Relaxed structures: Fd-3m LaNi2(111) on R-3m Pt3Te4(0001)

4 cells of LaNi2(111) on 7 of Pt3Te4(0001), with [01-1] along [41-50]; the film is strained by +2.8% and +2.8% in the plane and −3.0% along its normal. The learned potential PET-MAD placed the film on the substrate, for up to three pairs of terminations. DFT then relaxed up to 6 Å on each side of the interface, with the rest of the substrate held and the rest of the film rigid, and the same atoms of each slab alone.

The interface (24 La, 48 Ni, 21 Pt and 28 Te atoms), relaxed in r2SCAN+rVV10:
121
Lattice="-1.9985 10.3844 0 -7.9939 -6.923 0 0 0 38.4" pbc="T T F"
Te -8.005 -4.62 7.666
Te -6.007 -1.158 7.666
Te -2.01 -1.158 7.666
Te -8.005 2.303 7.666
Te -4.008 2.303 7.666
Te -6.007 5.765 7.666
Te -2.01 5.765 7.666
Pt -8.005 -2.314 9.07
Pt -4.008 -2.314 9.07
Pt -6.007 1.148 9.07
Pt -2.01 1.148 9.07
Pt -8.005 4.609 9.07
Pt -4.008 4.609 9.07
Pt -2.01 8.071 9.07
Te -6.007 -3.465 10.457
Te -8.005 -0.003 10.457
Te -4.008 -0.003 10.457
Te -0.011 -0.003 10.457
Te -6.007 3.458 10.457
Te -2.01 3.458 10.457
Te -4.008 6.92 10.457
Te -5.996 -1.174 13.138
Te -7.891 2.292 13.122
Te -3.936 2.301 13.142
Te -5.915 5.664 13.149
Te -2.045 -1.159 13.22
Te -1.876 5.698 13.207
Te -7.91 -4.629 13.291
Pt -1.955 8.088 14.266
Pt -4.067 -2.373 14.354
Pt -1.99 1.135 14.42
Pt -5.942 1.164 14.363
Pt -3.857 4.516 14.416
Pt -7.843 4.575 14.433
Pt -7.912 -2.345 14.517
Pt -3.957 6.948 15.549
Pt -2.024 10.339 15.705
Pt -3.987 -0.144 15.758
Pt -7.947 0.142 15.835
Pt -5.799 3.437 15.91
Pt -5.959 -3.645 15.999
Pt -1.925 3.39 15.99
Te -6.059 -1.245 16.924
Te -3.883 2.024 17.109
Te -7.955 2.591 17.114
Te -5.643 5.852 17.153
Te -8.075 -4.97 17.345
Te -1.427 5.59 17.416
La -2.966 8.403 17.669
Te -3.701 -1.107 19.037
La -5.963 -3.774 19.337
La -6.705 0.809 19.349
Ni -8.93 3.443 19.349
La -3.567 4.326 19.262
Ni -7.974 -1.734 19.4
Ni -5.021 6.799 19.462
Ni -3.807 1.436 19.552
Ni -9.208 1.714 21.036
Ni -7.74 -5.533 21.11
Ni -3.218 6.994 21.124
Ni -2.244 2.222 21.224
Ni -7.331 3.626 21.198
Ni -8.347 -3.178 21.275
Ni -4.019 -2.418 21.309
Ni -6.408 -1.544 21.316
Ni -8.869 -0.671 21.252
La -1.588 -0.538 21.291
Ni -4.537 0.055 21.306
Ni -4.902 2.772 21.285
Ni -5.394 5.29 21.293
La -2.909 4.543 22.722
La -5.726 -4.246 22.765
La -6.822 1.174 22.767
Ni -0.784 2.238 23.228
Ni -1.814 7.426 23.202
Ni -4.874 -1.268 23.31
Ni -5.832 3.915 23.294
La -3.607 1.399 23.61
La -9.108 3.316 23.618
La -4.688 7.175 23.607
La -7.81 -1.83 23.685
Ni -7.311 -4.414 25.259
Ni -5.315 -2.686 25.259
Ni -3.314 -0.952 25.259
Ni -5.812 -0.091 25.258
Ni -8.31 0.779 25.259
Ni -1.318 0.775 25.259
Ni -6.314 2.506 25.259
Ni -1.815 3.37 25.258
Ni -4.313 4.24 25.259
Ni -6.811 5.101 25.258
Ni -2.317 5.967 25.259
Ni -2.814 8.563 25.258
La -7.81 -1.823 26.819
La -3.813 1.639 26.819
La -8.809 3.37 26.819
La -4.812 6.831 26.819
Ni -5.81 -4.128 27.277
Ni -1.813 -0.667 27.277
Ni -6.809 1.064 27.277
Ni -2.812 4.526 27.277
La -4.81 -1.245 27.69
La -0.813 2.217 27.69
La -5.81 3.947 27.69
La -1.813 7.409 27.69
Ni -6.785 -2.994 29.294
Ni -7.299 -0.341 29.297
Ni -2.788 0.468 29.294
Ni -5.347 1.353 29.296
Ni -7.785 2.198 29.294
Ni -3.302 3.121 29.297
Ni -1.35 4.814 29.296
Ni -8.298 4.851 29.297
Ni -3.788 5.66 29.294
Ni -6.347 6.545 29.296
Ni -4.301 8.313 29.297
Ni -2.35 10.006 29.296
La -4.819 -1.226 30.76
La -0.822 2.235 30.76
La -5.818 3.966 30.76
La -1.821 7.427 30.76

The strained slab of Fd-3m LaNi2(111) alone (24 La and 48 Ni atoms), relaxed in r2SCAN+rVV10:
72
Lattice="-1.9985 10.3844 0 -7.9939 -6.923 0 0 0 25.6" pbc="T T F"
La -1.695 7.301 6.767
La -5.943 -4.022 7.423
Ni -8.013 -1.62 7.386
La -2.875 4.082 7.443
La -6.353 1.086 7.46
Ni -8.942 3.065 7.631
Ni -4.44 6.847 7.667
La -1.852 -0.622 7.954
Ni -3.756 1.546 8.1
Ni -7.583 -5.565 9.088
Ni -4.13 -2.624 9.073
Ni -8.221 -3.217 9.186
Ni -6.359 -1.631 9.17
Ni -4.43 -0.294 9.211
Ni -1.851 2.014 9.221
Ni -7.282 3.69 9.23
Ni -5.409 5.34 9.215
Ni -9.056 1.571 9.321
Ni -4.986 3.007 9.291
Ni -2.917 6.942 9.319
Ni -8.672 -0.782 9.412
La -5.65 -4.324 10.887
La -6.661 1.16 10.887
La -2.925 4.437 10.867
Ni -4.865 -1.381 11.275
Ni -0.675 2.267 11.281
La -9.425 3.193 11.413
Ni -5.775 3.921 11.352
Ni -1.659 7.261 11.36
La -4.554 7.407 11.404
La -3.372 1.141 11.458
La -7.735 -1.897 11.732
Ni -7.229 -4.487 13.299
Ni -5.233 -2.759 13.299
Ni -3.232 -1.025 13.299
Ni -5.73 -0.164 13.297
Ni -8.228 0.706 13.299
Ni -1.236 0.702 13.299
Ni -6.232 2.433 13.299
Ni -1.733 3.297 13.297
Ni -4.231 4.167 13.299
Ni -6.73 5.028 13.297
Ni -2.235 5.894 13.299
Ni -2.733 8.49 13.297
La -7.728 -1.896 14.859
La -3.731 1.566 14.859
La -8.727 3.296 14.859
La -4.73 6.758 14.859
Ni -5.728 -4.201 15.317
Ni -1.731 -0.74 15.317
Ni -6.727 0.991 15.317
Ni -2.73 4.453 15.317
La -4.728 -1.318 15.73
La -0.731 2.143 15.73
La -5.728 3.874 15.73
La -1.731 7.336 15.73
Ni -6.703 -3.067 17.334
Ni -7.217 -0.414 17.337
Ni -2.706 0.394 17.334
Ni -5.266 1.279 17.335
Ni -7.703 2.125 17.334
Ni -3.22 3.048 17.337
Ni -1.268 4.741 17.335
Ni -8.216 4.778 17.337
Ni -3.706 5.587 17.334
Ni -6.265 6.472 17.335
Ni -4.219 8.24 17.337
Ni -2.268 9.933 17.335
La -4.737 -1.299 18.8
La -0.74 2.162 18.8
La -5.737 3.893 18.8
La -1.739 7.354 18.8

The interface (24 La, 48 Ni, 21 Pt and 28 Te atoms), relaxed in r2SCAN+rVV10:
121
Lattice="-1.9985 10.3844 0 -7.9939 -6.923 0 0 0 38.4" pbc="T T F"
Te -7.992 -4.618 7.655
Te -5.994 -1.156 7.655
Te -1.997 -1.156 7.655
Te -7.992 2.305 7.655
Te -3.995 2.305 7.655
Te -5.994 5.767 7.655
Te -1.997 5.767 7.655
Pt -7.992 -2.31 8.859
Pt -3.995 -2.31 8.859
Pt -5.993 1.151 8.859
Pt -1.996 1.151 8.859
Pt -7.992 4.613 8.859
Pt -3.995 4.613 8.859
Pt -1.996 8.074 8.859
Pt -5.992 -3.463 10.331
Pt -7.99 -0.001 10.331
Pt -3.993 -0.001 10.331
Pt -9.989 3.46 10.331
Pt -5.992 3.46 10.331
Pt -1.995 3.46 10.331
Pt -3.993 6.922 10.331
Te -7.989 -4.615 11.561
Te -5.991 -1.153 11.561
Te -1.994 -1.153 11.561
Te -7.989 2.308 11.561
Te -3.992 2.308 11.561
Te -5.991 5.77 11.561
Te -1.994 5.77 11.561
Te -3.993 -2.301 13.977
Te -5.844 1.301 14.173
Te -8.175 4.665 14.162
Te -1.94 7.893 14.17
Te -8.135 -2.235 14.268
Te -1.86 1.249 14.269
Te -3.984 4.464 14.281
Pt -6.046 -3.402 15.453
Pt -3.912 0.031 15.465
Pt -4.011 6.853 15.47
Pt -7.935 0.027 15.597
Pt -6.046 3.506 15.598
Pt -1.998 10.331 15.59
Pt -1.99 3.465 15.831
Te -2.033 -1.277 16.82
Te -5.859 -1.122 16.819
Te -6.089 5.876 16.82
Te -7.993 2.311 17.043
Te -7.817 -4.057 17.398
Te -3.581 1.885 17.412
Te -2.573 5.628 17.417
La -8.009 -0.5 19.095
La -0.422 0.268 19.099
La -5.55 3.702 19.086
La -3.986 -2.313 19.389
Ni -7.069 -3.136 19.532
Ni -7.991 2.31 19.505
Ni -3.177 0.775 19.55
Ni -3.731 5.82 19.557
Ni -5.786 -4.074 21.223
Ni -4.633 0.1 21.221
Ni -3.587 7.419 21.227
Ni -8.611 -3.095 21.278
Ni -6.473 -1.502 21.256
Ni -2.055 -0.571 21.261
Ni -6.96 1.049 21.258
Ni -9.596 2.023 21.256
Ni -2.335 2.079 21.284
Ni -7.423 3.831 21.26
Ni -3.002 4.44 21.28
Ni -5.465 5.522 21.258
La -7.899 -5.679 22.488
La -9.131 -0.56 22.482
La -4.946 2.734 22.466
La -4.002 -2.321 22.761
Ni -6.029 -0.027 23.275
Ni -1.991 3.452 23.29
Ni -6.953 5.168 23.276
Ni -3.001 8.687 23.279
La -7.064 -2.825 23.692
La -2.91 0.604 23.692
La -7.987 2.308 23.684
La -4.01 5.67 23.688
Ni -6.494 -5.491 25.259
Ni -4.496 -3.762 25.258
Ni -2.497 -2.029 25.259
Ni -4.991 -1.164 25.259
Ni -7.494 -0.299 25.259
Ni -0.499 -0.301 25.258
Ni -5.495 1.43 25.258
Ni -0.994 2.297 25.259
Ni -3.497 3.163 25.259
Ni -5.99 4.028 25.259
Ni -1.498 4.891 25.258
Ni -1.993 7.489 25.259
La -6.994 -2.898 26.819
La -2.997 0.563 26.819
La -7.993 2.294 26.819
La -3.996 5.755 26.819
Ni -7.99 -5.783 27.277
Ni -3.994 -2.322 27.277
Ni -8.99 -0.591 27.277
Ni -4.993 2.871 27.277
La -5.993 -0.015 27.691
La -1.996 3.447 27.691
La -6.992 5.177 27.691
La -2.995 8.639 27.691
Ni -7.496 -4.371 29.294
Ni -5.455 -2.6 29.297
Ni -8.009 -1.712 29.296
Ni -3.499 -0.91 29.294
Ni -8.495 0.821 29.294
Ni -1.458 0.862 29.297
Ni -4.012 1.749 29.296
Ni -6.454 2.592 29.297
Ni -9.008 3.48 29.296
Ni -4.498 4.282 29.294
Ni -2.457 6.054 29.297
Ni -5.011 6.941 29.296
La -5.981 0.002 30.76
La -1.984 3.464 30.76
La -6.981 5.194 30.76
La -2.984 8.656 30.76

The interface (24 La, 48 Ni, 21 Pt and 28 Te atoms), relaxed in r2SCAN+rVV10:
121
Lattice="-1.9985 10.3844 0 -7.9939 -6.923 0 0 0 38.4" pbc="T T F"
Te -8.005 -4.62 7.525
Te -6.007 -1.158 7.525
Te -2.01 -1.158 7.525
Te -8.005 2.303 7.525
Te -4.008 2.303 7.525
Te -6.007 5.765 7.525
Te -2.01 5.765 7.525
Pt -8.005 -2.314 8.929
Pt -4.008 -2.314 8.929
Pt -6.007 1.148 8.929
Pt -2.01 1.148 8.929
Pt -8.005 4.609 8.929
Pt -4.008 4.609 8.929
Pt -2.01 8.071 8.929
Te -6.007 -3.465 10.315
Te -8.005 -0.003 10.315
Te -4.008 -0.003 10.315
Te -0.011 -0.003 10.315
Te -6.007 3.458 10.315
Te -2.01 3.458 10.315
Te -4.008 6.92 10.315
Te -6.014 -1.165 12.985
Te -2.038 -1.146 13.015
Te -8.01 2.333 13.005
Te -3.974 2.295 13.003
Te -5.981 5.736 13.025
Te -1.983 5.803 13.028
Te -7.989 -4.608 13.072
Pt -4.029 -2.338 14.22
Pt -6.003 1.155 14.18
Pt -3.961 4.601 14.232
Pt -2.026 8.119 14.23
Pt -7.989 -2.294 14.265
Pt -2.001 1.159 14.262
Pt -7.996 4.607 14.27
Pt -4.027 -0.015 15.644
Pt -4.007 6.923 15.648
Pt -5.955 -3.511 15.743
Pt -7.998 0.041 15.657
Pt -0.058 -0.006 15.746
Pt -5.965 3.43 15.664
Pt -1.971 3.517 15.751
Te -2.108 -1.203 16.938
Te -6.034 -1.146 16.901
Te -7.979 2.346 16.92
Te -3.972 2.268 16.905
Te -5.897 5.695 16.948
Te -1.995 5.896 16.947
Te -7.985 -4.609 17.087
La -5.71 -3.341 19.203
La -6.005 1.147 19.194
La -2.198 3.651 19.184
La -2.074 10.144 19.203
Ni -6.965 -5.635 21.137
Ni -7.547 -3.007 21.135
Ni -5.578 -1.284 21.114
Ni -7.965 -0.397 21.103
Ni -3.596 0.426 21.107
Ni -8.438 2.168 21.124
Ni -4.04 2.94 21.126
Ni -6.499 3.823 21.099
Ni -4.474 5.567 21.149
Ni -3.096 -2.209 21.151
Ni -1.524 2.065 21.154
Ni -2.513 7.418 21.154
La -1.999 4.842 22.42
La -4.958 -3.985 22.472
La -1.117 -0.486 22.462
La -6.03 1.29 22.538
Ni -7.029 -1.597 23.106
Ni -3.025 1.849 23.113
Ni -8.012 3.596 23.109
Ni -4.027 7.05 23.086
La -8.027 -4.479 23.574
La -4.061 -1.065 23.578
La -9.046 0.753 23.586
La -4.955 4.167 23.581
Ni -6.023 -2.761 25.111
Ni -8.525 -1.895 25.11
Ni -6.526 -0.167 25.109
Ni -2.026 0.701 25.111
Ni -4.528 1.566 25.11
Ni -7.022 2.431 25.111
Ni -9.524 3.297 25.11
Ni -2.529 3.295 25.109
Ni -7.526 5.026 25.109
Ni -3.025 5.893 25.111
Ni -5.527 6.759 25.11
Ni -3.529 8.487 25.109
La -8.023 -4.496 26.688
La -4.026 -1.035 26.688
La -9.022 0.696 26.688
La -5.025 4.157 26.688
Ni -5.025 -3.92 27.079
Ni -1.028 -0.458 27.079
Ni -6.024 1.273 27.079
Ni -2.027 4.734 27.079
La -7.024 -1.614 27.634
La -3.027 1.848 27.634
La -8.024 3.578 27.634
La -4.027 7.04 27.634
Ni -6.419 -4.188 29.125
Ni -4.564 -2.576 29.129
Ni -2.422 -0.726 29.125
Ni -5.098 0.199 29.128
Ni -0.567 0.886 29.129
Ni -7.418 1.005 29.125
Ni -5.563 2.616 29.129
Ni -1.101 3.661 29.128
Ni -3.421 4.466 29.125
Ni -6.097 5.392 29.128
Ni -1.566 6.078 29.129
Ni -2.1 8.853 29.128
Ni -8.012 -4.49 30.787
Ni -4.015 -1.029 30.787
Ni -9.011 0.702 30.787
Ni -5.014 4.164 30.787
La -7.028 -1.61 30.865
La -3.031 1.851 30.865
La -8.028 3.582 30.865
La -4.031 7.044 30.865

The strained slab of Fd-3m LaNi2(111) alone (24 La and 48 Ni atoms), relaxed in r2SCAN+rVV10:
72
Lattice="-1.9985 10.3844 0 -7.9939 -6.923 0 0 0 25.6" pbc="T T F"
La -1.64 -1.398 7.03
La -7.536 0.931 6.976
La -5.728 -3.692 7.143
La -2.508 4.482 7.196
Ni -7.025 -5.598 8.747
Ni -7.627 -3.047 8.716
Ni -3.148 -2.308 8.718
Ni -5.602 -1.403 8.718
Ni -8.16 -0.658 8.724
Ni -8.692 2.303 8.698
Ni -4.595 5.602 8.713
Ni -2.566 7.252 8.68
Ni -3.485 0.388 8.797
Ni -1.579 2.211 8.774
Ni -4.007 3.015 8.788
Ni -6.584 3.88 8.755
La -5.966 1.269 9.999
La -1.057 -0.377 10.17
La -4.978 -3.96 10.283
La -2.056 4.788 10.373
Ni -7.004 -1.587 10.765
Ni -3.023 1.869 10.768
Ni -8.01 3.59 10.75
Ni -4.012 7.065 10.766
La -8 -4.463 11.246
La -4.027 -0.998 11.249
La -8.97 0.809 11.24
La -5.042 4.102 11.256
Ni -6.023 -2.749 12.788
Ni -8.525 -1.884 12.788
Ni -6.526 -0.155 12.787
Ni -2.026 0.712 12.788
Ni -4.528 1.578 12.788
Ni -7.022 2.443 12.788
Ni -9.524 3.308 12.788
Ni -2.529 3.306 12.787
Ni -7.526 5.037 12.787
Ni -3.025 5.904 12.788
Ni -5.528 6.77 12.788
Ni -3.529 8.498 12.787
La -8.023 -4.485 14.365
La -4.026 -1.023 14.365
La -9.022 0.707 14.365
La -5.025 4.169 14.365
Ni -5.025 -3.908 14.757
Ni -1.028 -0.447 14.757
Ni -6.024 1.284 14.757
Ni -2.027 4.746 14.757
La -7.024 -1.603 15.311
La -3.027 1.859 15.311
La -8.024 3.59 15.311
La -4.027 7.051 15.311
Ni -6.419 -4.176 16.802
Ni -4.564 -2.564 16.806
Ni -2.422 -0.715 16.802
Ni -5.098 0.211 16.805
Ni -0.567 0.897 16.806
Ni -7.418 1.016 16.802
Ni -5.563 2.628 16.806
Ni -1.101 3.672 16.805
Ni -3.421 4.477 16.802
Ni -6.097 5.403 16.805
Ni -1.566 6.089 16.806
Ni -2.1 8.865 16.805
Ni -8.012 -4.479 18.464
La -7.029 -1.599 18.543
Ni -4.015 -1.017 18.464
Ni -9.011 0.714 18.464
La -3.031 1.863 18.543
La -8.028 3.594 18.543
Ni -5.014 4.175 18.464
La -4.031 7.055 18.543
